Relaxed structures: Immm Sr2PdO3(001) on P-3m1 SnS2(0001)

5 cells of Sr2PdO3(001) on 6 of SnS2(0001), with [100] along [11-20]; the film is strained by +4.1% and −4.6% in the plane and +0.8% along its normal. The learned potential PET-MAD placed the film on the substrate, for up to three pairs of terminations. DFT then relaxed up to 6 Å on each side of the interface, with the rest of the substrate held and the rest of the film rigid, and the same atoms of each slab alone.

The interface (60 O, 20 Pd, 48 S, 24 Sn and 40 Sr atoms), relaxed in r2SCAN+rVV10:
192
Lattice="3.6639 0 0 0 19.0385 0 0 0 60.48" pbc="T T F"
S 1.834 1.06 6.698
S 0.002 4.234 6.698
S 1.834 7.407 6.698
S 0.002 10.58 6.698
S 1.834 13.753 6.698
S 0.002 16.926 6.698
Sn 0.002 0.003 8.162
Sn 1.834 3.176 8.162
Sn 0.002 6.349 8.162
Sn 1.834 9.523 8.162
Sn 0.002 12.696 8.162
Sn 1.834 15.869 8.162
S 0 2.118 9.626
S 1.832 5.292 9.626
S 0 8.465 9.626
S 1.832 11.638 9.626
S 0 14.811 9.626
S 1.832 17.984 9.626
S 1.832 1.058 12.623
S 0 4.231 12.623
S 1.832 7.404 12.623
S 0 10.577 12.623
S 1.832 13.75 12.623
S 0 16.923 12.623
Sn 0 0 14.087
Sn 1.832 3.173 14.087
Sn 0 6.346 14.087
Sn 1.832 9.519 14.087
Sn 0 12.692 14.087
Sn 1.832 15.865 14.087
S 0 2.115 15.55
S 1.832 5.288 15.55
S 0 8.461 15.55
S 1.832 11.635 15.55
S 0 14.808 15.55
S 1.832 17.981 15.55
S 1.832 1.058 18.551
S 0 4.231 18.551
S 1.832 7.404 18.551
S 0 10.577 18.551
S 1.832 13.75 18.551
S 0 16.923 18.551
Sn 0 0 20.015
Sn 1.832 3.173 20.015
Sn 0 6.346 20.015
Sn 1.832 9.519 20.015
Sn 0 12.692 20.015
Sn 1.832 15.865 20.015
S 0 2.115 21.479
S 1.832 5.288 21.479
S 0 8.461 21.479
S 1.832 11.635 21.479
S 0 14.808 21.479
S 1.832 17.981 21.479
S 1.831 7.42 24.445
S 0.026 10.584 24.438
S 1.831 1.067 24.462
S 0.027 4.253 24.461
S 1.836 13.741 24.452
S 0.017 16.914 24.459
Sn 1.861 3.191 25.908
Sn 0.002 6.37 25.905
Sn 1.851 9.528 25.895
Sn 0.011 12.678 25.903
Sn 1.85 15.847 25.903
Sn 3.66 19.035 25.9
S 0.02 2.111 27.4
S 1.856 5.32 27.411
S 3.656 8.49 27.403
S 1.871 11.625 27.408
S 0.004 14.774 27.403
S 1.834 17.952 27.394
Sr 2.638 13.814 30.335
O 0.93 0.454 30.408
Sr 2.628 2.367 30.372
O 0.876 4.249 30.416
Sr 2.861 6.183 30.42
O 0.996 8.098 30.423
Sr 2.844 10.005 30.399
O 0.867 11.938 30.408
O 0.95 15.731 30.402
Sr 2.868 17.608 30.359
Pd 0.942 0.454 32.422
O 0.323 2.332 32.383
Pd 0.875 4.231 32.43
O 1.37 6.146 32.401
Pd 1.034 8.099 32.434
O 1.378 10.05 32.397
Pd 0.867 11.961 32.422
O 0.304 13.856 32.363
Pd 0.944 15.728 32.416
O 1.561 17.61 32.397
Sr 2.897 6.188 34.321
Sr 2.898 10.007 34.319
Sr 2.636 2.37 34.357
Sr 2.64 13.819 34.353
Sr 2.916 17.612 34.357
O 0.949 0.467 34.529
O 0.912 4.254 34.53
O 1.014 8.098 34.53
O 0.911 11.942 34.526
O 0.942 15.714 34.525
O 2.788 2.383 36.806
O 2.788 6.191 36.806
O 2.788 9.999 36.806
O 2.788 13.806 36.806
O 2.788 17.614 36.806
Sr 0.956 0.48 36.987
Sr 0.956 4.288 36.987
Sr 0.956 8.095 36.987
Sr 0.956 11.903 36.987
Sr 0.956 15.711 36.987
O 2.788 0.48 38.874
Pd 2.787 2.384 38.878
O 2.788 4.288 38.874
Pd 2.787 6.191 38.878
O 2.788 8.095 38.874
Pd 2.787 9.999 38.878
O 2.788 11.903 38.874
Pd 2.787 13.807 38.878
O 2.788 15.711 38.874
Pd 2.787 17.614 38.878
Sr 0.956 0.48 40.766
Sr 0.956 4.288 40.766
Sr 0.956 8.096 40.766
Sr 0.956 11.903 40.766
Sr 0.956 15.711 40.766
O 2.788 2.384 40.948
O 2.788 6.192 40.948
O 2.788 10 40.948
O 2.788 13.807 40.948
O 2.788 17.615 40.948
O 0.956 0.479 43.243
O 0.956 4.287 43.243
O 0.956 8.095 43.243
O 0.956 11.902 43.243
O 0.956 15.71 43.243
Sr 2.788 2.384 43.424
Sr 2.788 6.192 43.424
Sr 2.788 9.999 43.424
Sr 2.788 13.807 43.424
Sr 2.788 17.615 43.424
Pd 0.955 0.48 45.315
O 0.956 2.384 45.312
Pd 0.955 4.288 45.315
O 0.956 6.192 45.312
Pd 0.955 8.095 45.315
O 0.956 9.999 45.312
Pd 0.955 11.903 45.315
O 0.956 13.807 45.312
Pd 0.955 15.711 45.315
O 0.956 17.615 45.312
Sr 2.788 2.384 47.203
Sr 2.788 6.192 47.203
Sr 2.788 10 47.203
Sr 2.788 13.807 47.203
Sr 2.788 17.615 47.203
O 0.956 0.48 47.386
O 0.956 4.288 47.386
O 0.956 8.096 47.386
O 0.956 11.904 47.386
O 0.956 15.711 47.386
O 2.812 2.382 49.665
O 2.812 6.19 49.665
O 2.812 9.997 49.665
O 2.812 13.805 49.665
O 2.812 17.613 49.665
Sr 0.924 0.48 49.846
Sr 0.924 4.287 49.846
Sr 0.924 8.095 49.846
Sr 0.924 11.903 49.846
Sr 0.924 15.71 49.846
Pd 2.858 2.382 51.74
Pd 2.858 6.19 51.74
Pd 2.858 9.998 51.74
Pd 2.858 13.805 51.74
Pd 2.858 17.613 51.74
O 2.541 0.479 51.763
O 2.541 4.287 51.763
O 2.541 8.095 51.763
O 2.541 11.902 51.763
O 2.541 15.71 51.763
Sr 0.936 0.479 53.642
Sr 0.936 4.287 53.642
Sr 0.936 8.094 53.642
Sr 0.936 11.902 53.642
Sr 0.936 15.71 53.642
O 2.842 2.383 53.794
O 2.842 6.191 53.794
O 2.842 9.998 53.794
O 2.842 13.806 53.794
O 2.842 17.614 53.794

The strained slab of Immm Sr2PdO3(001) alone (60 O, 20 Pd and 40 Sr atoms), relaxed in r2SCAN+rVV10:
120
Lattice="3.6639 0 0 0 19.0385 0 0 0 38.4" pbc="T T F"
O 0.943 0.459 7.461
O 0.905 4.256 7.487
O 1.032 8.097 7.511
O 0.906 11.937 7.488
O 0.942 15.734 7.462
Sr 2.617 2.368 7.571
Sr 2.619 13.826 7.573
Sr 2.896 17.616 7.557
Sr 2.92 6.187 7.667
Sr 2.917 10.007 7.669
Pd 0.953 0.459 9.532
O 0.327 2.337 9.494
Pd 0.89 4.23 9.55
O 1.373 6.148 9.536
O 1.37 10.044 9.537
O 0.329 13.857 9.495
Pd 0.953 15.735 9.533
O 1.577 17.616 9.512
Pd 1.036 8.095 9.567
Pd 0.891 11.962 9.55
Sr 2.66 2.366 11.498
Sr 2.897 6.18 11.477
Sr 2.897 10.013 11.477
Sr 2.66 13.828 11.498
Sr 2.917 17.616 11.496
O 0.957 0.472 11.626
O 0.92 4.25 11.634
O 1.008 8.096 11.641
O 0.921 11.944 11.635
O 0.958 15.723 11.627
O 2.798 2.385 13.937
O 2.798 6.193 13.937
O 2.798 10.001 13.937
O 2.798 13.808 13.937
O 2.798 17.616 13.937
Sr 0.966 0.482 14.118
Sr 0.966 4.29 14.118
Sr 0.966 8.097 14.118
Sr 0.966 11.905 14.118
Sr 0.966 15.713 14.118
O 2.798 0.482 16.005
Pd 2.797 2.386 16.009
O 2.798 4.29 16.005
Pd 2.797 6.193 16.009
O 2.798 8.097 16.005
Pd 2.797 10.001 16.009
O 2.798 11.905 16.005
Pd 2.797 13.809 16.009
O 2.798 15.713 16.005
Pd 2.797 17.616 16.009
Sr 0.966 0.482 17.897
Sr 0.966 4.29 17.897
Sr 0.966 8.098 17.897
Sr 0.966 11.905 17.897
Sr 0.966 15.713 17.897
O 2.798 2.386 18.079
O 2.798 6.194 18.079
O 2.798 10.002 18.079
O 2.798 13.809 18.079
O 2.798 17.617 18.079
O 0.966 0.481 20.374
O 0.966 4.289 20.374
O 0.966 8.097 20.374
O 0.966 11.904 20.374
O 0.966 15.712 20.374
Sr 2.798 2.386 20.555
Sr 2.798 6.194 20.555
Sr 2.798 10.001 20.555
Sr 2.798 13.809 20.555
Sr 2.798 17.617 20.555
Pd 0.965 0.482 22.446
O 0.966 2.386 22.443
Pd 0.965 4.29 22.446
O 0.966 6.194 22.443
Pd 0.965 8.097 22.446
O 0.966 10.001 22.443
Pd 0.965 11.905 22.446
O 0.966 13.809 22.443
Pd 0.965 15.713 22.446
O 0.966 17.617 22.443
Sr 2.798 2.386 24.334
Sr 2.798 6.194 24.334
Sr 2.798 10.002 24.334
Sr 2.798 13.809 24.334
Sr 2.798 17.617 24.334
O 0.966 0.482 24.516
O 0.966 4.29 24.516
O 0.966 8.098 24.516
O 0.966 11.905 24.516
O 0.966 15.713 24.516
O 2.821 2.384 26.796
O 2.821 6.191 26.796
O 2.821 9.999 26.796
O 2.821 13.807 26.796
O 2.821 17.615 26.796
Sr 0.934 0.482 26.977
Sr 0.934 4.289 26.977
Sr 0.934 8.097 26.977
Sr 0.934 11.905 26.977
Sr 0.934 15.712 26.977
O 2.551 0.481 28.894
Pd 2.868 2.384 28.87
O 2.551 4.289 28.894
Pd 2.868 6.192 28.87
O 2.551 8.097 28.894
Pd 2.868 9.999 28.87
O 2.551 11.904 28.894
Pd 2.868 13.807 28.87
O 2.551 15.712 28.894
Pd 2.868 17.615 28.87
Sr 0.946 0.481 30.773
Sr 0.946 4.288 30.773
Sr 0.946 8.096 30.773
Sr 0.946 11.904 30.773
Sr 0.946 15.712 30.773
O 2.852 2.385 30.924
O 2.852 6.193 30.924
O 2.852 10 30.924
O 2.852 13.808 30.924
O 2.852 17.616 30.924
